Tetragonal CuAl2SbSe2 from first principles

CuAl2SbSe2 was built from CuAl2AsSe2 (I-4m2; itself a constructed crystal) by replacing As by Sb.

We optimised the atoms and lattice with plane-wave r2SCAN in VASP, keeping the symmetry. We then ran the hybrid HSE06 (VASP) on the result.

Computing times, on virtual CPUs of a shared AMD EPYC server
Method | k-points | One run
r2SCAN (VASP) | 6×6×6 | not given
TASK (GPAW) | 6×6×6 | 6 min on 2 CPUs
HSE06 (VASP) | 3×3×3 | not given
M05-2X (VASP) | 3×3×3 | not given
One run is the wall time to compute the 6-atom cell from scratch, at fixed geometry with those k-points, plus any analysis of its bands, orbitals and charges, which differs between methods.

Spin-orbit coupling is left out of the properties listed below, though the crystal holds Sb. For the thermal conductivity, force constants were fitted to randomly displaced supercells, with k-meshes of their own, for the phonons' Boltzmann equation with three-phonon, four-phonon and isotope scattering. The crystal is perfect, ordered and at its 0 K volume, and conduction and scattering by electrons are left out. With r2SCAN or PBEsol, half of about 90 measured crystals came within a fifth and nine in ten within a factor of 2, not counting the softest and most anharmonic, for which no value is given. Where no program gave Born charges under r2SCAN, PBEsol's were used, which in eleven tests changed a value by up to 4%. A learned potential lacks long-range dipole forces, and is typically 10 to 25% from DFT.

The crystal is tetragonal (I-4m2). Its primitive cell in POSCAR format:
CuAl2SbSe2
1.0
0 -4.1022 0
-4.1022 0 0
2.0511 -2.0511 -8.6083
Al Cu Sb Se
2 1 1 2
Direct
0.3438 0.6562 0.3124
0.6562 0.3438 0.6876
0 0 0
0.25 0.25 0.5
0.5766 0.9234 0.8468
0.9234 0.5766 0.1532

Band gap (eV): r2SCAN gives 0.54, HSE06 gives 1.13
Formation energy (eV/atom): r2SCAN gives −0.524
Volume per atom (Å³): r2SCAN gives 24.14
Mean lattice thermal conductivity at 300 K (W/(m K)): r2SCAN gives 7.09

In r2SCAN the gap is direct; the valence edge is mainly Cu d and Se p; the conduction edge is mainly Al s and Se s. M05-2X typically makes a semiconductor's gap 2.1 eV too wide. The hybrid M05-2X in the program VASP disagrees on the band gap, giving 3.47 eV. Local-orbital PBEsol in the program GPAW disagrees on the band gap, giving 0.03 eV. mBJ in the program VASP has no result, as it failed a test of convergence.

At 0 K, r2SCAN finds no imaginary vibration at the zone centre.